Relaxed point defects in CdBeS2 (I-42d)

Each is one defect in a periodic cell, named by the atoms that it adds and removes. Nearby atoms may have rearranged, and its site needn't be the most stable one. Unless it was free, the lattice is the bulk crystal's, which may come from another functional.

One interstitial Cd atom (Be12Cd13S24, charge +1, atomic moments summing to 0.6 μB), relaxed in r2SCAN+rVV10:
49
Lattice="2.7281 -8.1844 -5.0616 2.7281 8.1844 -5.0616 8.1844 -2.7281 5.0616" pbc="T T T"
S 4.203 0.911 -6.429
Cd 5.587 -2.846 -6.27
S 3.836 -4.647 -6.119
S 7.071 -0.874 -6.108
Be 5.393 -5.582 -5.037
Cd 8.416 -2.726 -4.956
Be 5.527 0.048 -5.036
S 11.697 -3.877 -4.089
S 4.555 3.9 -4.106
S 6.471 -4.085 -3.889
S 4.447 -1.364 -3.861
S 6.477 1.391 -3.765
Cd 2.496 5.28 -3.82
S 4.449 -6.899 -3.747
S 9.94 -1.234 -3.714
Cd 2.746 -5.438 -2.567
Cd 8.22 -5.44 -2.579
Be 5.482 -2.719 -2.592
Be 10.915 -2.7 -2.56
Cd 2.701 -0.004 -2.574
Be 5.381 2.714 -2.596
Be 5.527 -8.21 -2.542
Cd 8.136 0.022 -2.524
S 9.443 -9.198 -1.362
S 4.147 -3.73 -1.365
S 6.712 3.746 -1.384
S 6.868 -7.111 -1.319
S 9.537 -3.701 -1.318
S 1.343 -1.705 -1.288
S 6.804 -1.714 -1.297
S 4.027 1.717 -1.315
S 9.545 1.738 -1.242
Cd 10.898 -0.221 -0.183
Be 2.782 -2.75 -0.116
Be 8.041 2.766 -0.128
Be 8.182 -8.137 -0.035
Cd 5.436 -5.467 -0.048
Cd 10.778 -5.413 0.024
Be 8.149 -2.734 -0.037
Cd 5.411 -0.003 -0.046
S 7.159 -4.109 1.222
S 3.716 -1.396 1.21
S 9.165 -1.369 1.226
S 7.159 1.376 1.184
S 9.166 -6.82 1.294
Cd 5.422 -2.762 2.448
Be 8.157 -5.442 2.509
Be 8.101 -0.021 2.47
Cd 8.189 -2.599 4.962
